Relaxed surfaces of Rh3NbGa2 (P4/nmm)

Miller indices refer to the conventional cell with roughly a = 4.1 Å, c = 10.3 Å. A slab's termination, or an adsorbate's site, needn't be the most stable one. Unless it was free, the lattice is the bulk crystal's, which may come from another functional.

A (001) slab (4 Ga, 2 Nb and 6 Rh atoms), relaxed in RPBE:
12
Lattice="4.1062 0 0 0 4.1062 0 0 0 25.4009" pbc="T T F"
Ga 3.08 3.08 7.667
Rh 3.08 1.027 9.155
Rh 1.027 3.08 9.155
Nb 1.027 1.027 10.778
Ga 3.08 3.08 10.971
Rh 3.08 1.027 12.7
Rh 1.027 3.08 12.7
Ga 1.027 1.027 14.43
Nb 3.08 3.08 14.623
Rh 3.08 1.027 16.246
Rh 1.027 3.08 16.246
Ga 1.027 1.027 17.734

A (001) slab with H added as an adsorbate (8 Ga, 1 H, 4 Nb and 12 Rh atoms), relaxed in RPBE with the first 18 atoms held:
25
Lattice="4.1062 4.1062 0 -4.1062 4.1062 0 0 0 25.4009" pbc="T T F"
Ga -1.027 3.08 6.417
Ga 3.08 3.08 6.417
Rh -1.027 1.027 7.905
Rh -3.08 3.08 7.905
Rh 1.027 3.08 7.905
Rh -1.027 5.133 7.905
Nb 1.027 1.027 9.528
Nb 1.027 5.133 9.528
Ga -1.027 3.08 9.721
Ga 3.08 3.08 9.721
Rh -1.027 1.027 11.45
Rh -3.08 3.08 11.45
Rh 1.027 3.08 11.45
Rh -1.027 5.133 11.45
Ga 1.027 1.027 13.18
Ga 1.027 5.133 13.18
Nb -1.027 3.08 13.373
Nb 3.08 3.08 13.373
Rh 1.036 3.081 15.025
Rh -1.026 5.142 15.025
Rh 3.083 5.126 15.059
Rh 1.019 7.189 15.059
H -1.172 2.934 15.436
Ga 1.036 1.036 16.571
Ga 1.011 5.118 16.57

A (001) slab with H added as an adsorbate (8 Ga, 1 H, 4 Nb and 12 Rh atoms), relaxed in RPBE with the first 18 atoms held:
25
Lattice="4.1062 4.1062 0 -4.1062 4.1062 0 0 0 25.4009" pbc="T T F"
Ga -1.027 3.08 6.417
Ga 3.08 3.08 6.417
Rh -1.027 1.027 7.905
Rh -3.08 3.08 7.905
Rh 1.027 3.08 7.905
Rh -1.027 5.133 7.905
Nb 1.027 1.027 9.528
Nb 1.027 5.133 9.528
Ga -1.027 3.08 9.721
Ga 3.08 3.08 9.721
Rh -1.027 1.027 11.45
Rh -3.08 3.08 11.45
Rh 1.027 3.08 11.45
Rh -1.027 5.133 11.45
Ga 1.027 1.027 13.18
Ga 1.027 5.133 13.18
Nb -1.027 3.08 13.373
Nb 3.08 3.08 13.373
Rh -1.003 1.026 14.985
Rh -3.081 3.104 14.985
Rh 1.026 3.056 14.984
Rh -1.052 5.133 14.984
Ga 1.026 5.133 16.416
Ga 1.018 1.03 16.609
H -3.061 5.13 18.179
